Relaxed structures: SnSe2 on Mo0.75W0.25S2

In the stack, the two sheets are strained by up to about 3% to share a cell.

The stack (Mo21S56Se38Sn19W7), relaxed in r2SCAN+rVV10:
141
Lattice="16.7243 0 0 8.3621 14.4836 0 0 0 23.7227" pbc="T T F"
S 3.586 0.691 6.997
S 11.945 0.688 6.997
S 8.96 1.723 6.994
S 17.32 1.726 6.996
S 5.971 2.755 6.996
S 14.336 2.759 6.997
S 2.987 3.793 6.996
S 11.348 3.795 6.996
S 8.365 4.829 6.994
S 16.724 4.825 6.997
S 5.373 5.864 6.997
S 13.737 5.863 6.996
S 10.751 6.896 6.997
S 19.117 6.897 6.996
S 7.765 7.933 6.995
S 16.125 7.934 6.994
S 13.142 8.965 6.997
S 21.502 8.963 6.997
S 10.153 10.002 6.997
S 18.516 10.001 6.994
S 7.171 11.035 6.996
S 15.529 11.033 6.996
S 12.543 12.07 6.996
S 20.903 12.071 6.998
S 9.556 13.103 6.994
S 17.921 13.106 6.997
S 14.932 14.141 6.997
S 23.294 14.138 6.994
Mo 8.364 0.005 8.559
Mo 16.718 -0.001 8.553
W 5.376 1.033 8.56
Mo 13.741 1.03 8.558
Mo 2.39 2.075 8.559
Mo 10.748 2.069 8.557
Mo 7.769 3.099 8.554
W 16.125 3.104 8.559
Mo 4.773 4.136 8.559
Mo 13.143 4.143 8.559
W 10.154 5.173 8.556
Mo 18.521 5.169 8.56
Mo 7.168 6.213 8.557
Mo 15.525 6.205 8.557
W 4.182 7.242 8.56
Mo 12.546 7.237 8.56
Mo 9.551 8.276 8.56
Mo 17.922 8.282 8.554
Mo 6.574 9.307 8.559
W 14.932 9.31 8.556
Mo 20.302 10.345 8.559
Mo 11.948 10.35 8.56
W 8.961 11.381 8.557
Mo 17.324 11.377 8.557
Mo 14.33 12.414 8.559
Mo 22.699 12.418 8.557
Mo 11.353 13.446 8.557
W 19.711 13.45 8.561
S 3.583 0.693 10.122
S 11.946 0.688 10.124
S 8.963 1.727 10.117
S 17.316 1.725 10.117
S 5.974 2.754 10.118
S 14.336 2.757 10.123
S 2.987 3.793 10.127
S 11.346 3.798 10.118
S 8.362 4.827 10.11
S 16.726 4.827 10.123
S 5.373 5.861 10.121
S 13.738 5.862 10.124
S 10.748 6.896 10.122
S 19.117 6.901 10.119
S 7.764 7.931 10.123
S 16.129 7.933 10.11
S 13.143 8.963 10.122
S 21.502 8.964 10.123
S 10.154 10.004 10.123
S 18.511 10.003 10.116
S 7.175 11.035 10.118
S 15.527 11.029 10.116
S 12.543 12.07 10.124
S 20.904 12.071 10.124
S 9.556 13.106 10.11
S 17.92 13.106 10.124
S 14.933 14.141 10.123
S 23.296 14.134 10.115
Se 14.834 0.43 13.57
Se 8.228 1.183 13.568
Se 1.636 1.948 13.567
Se 11.753 2.708 13.567
Se 5.149 3.477 13.567
Se 15.272 4.235 13.565
Se 8.676 4.999 13.573
Se 18.792 5.756 13.566
Se 12.195 6.523 13.565
Se 5.591 7.287 13.565
Se 15.711 8.049 13.573
Se 9.112 8.807 13.564
Se 19.239 9.569 13.569
Se 12.631 10.336 13.565
Se 22.753 11.098 13.567
Se 16.157 11.861 13.567
Se 9.551 12.616 13.572
Se 19.676 13.384 13.563
Se 13.074 14.144 13.565
Sn 0.31 0.171 15.146
Sn 10.433 0.932 15.145
Sn 3.829 1.695 15.144
Sn 13.953 2.457 15.144
Sn 7.351 3.219 15.145
Sn 17.475 3.982 15.144
Sn 10.872 4.744 15.145
Sn 4.271 5.505 15.144
Sn 14.392 6.268 15.145
Sn 7.793 7.032 15.144
Sn 17.916 7.792 15.145
Sn 11.312 8.556 15.144
Sn 21.434 9.317 15.144
Sn 14.834 10.08 15.145
Sn 8.233 10.841 15.144
Sn 18.355 11.606 15.145
Sn 11.754 12.366 15.144
Sn 21.874 13.129 15.144
Sn 15.274 13.891 15.143
Se 12.633 0.677 16.72
Se 6.03 1.442 16.718
Se 16.156 2.204 16.719
Se 9.552 2.964 16.718
Se 2.951 3.728 16.72
Se 13.073 4.489 16.718
Se 6.472 5.252 16.718
Se 16.594 6.015 16.719
Se 9.993 6.777 16.72
Se 20.116 7.537 16.719
Se 13.512 8.302 16.719
Se 6.912 9.064 16.719
Se 17.035 9.826 16.719
Se 10.433 10.587 16.72
Se 20.554 11.35 16.719
Se 13.954 12.112 16.719
Se 24.075 12.875 16.718
Se 17.475 13.638 16.719
Se 10.873 14.399 16.718
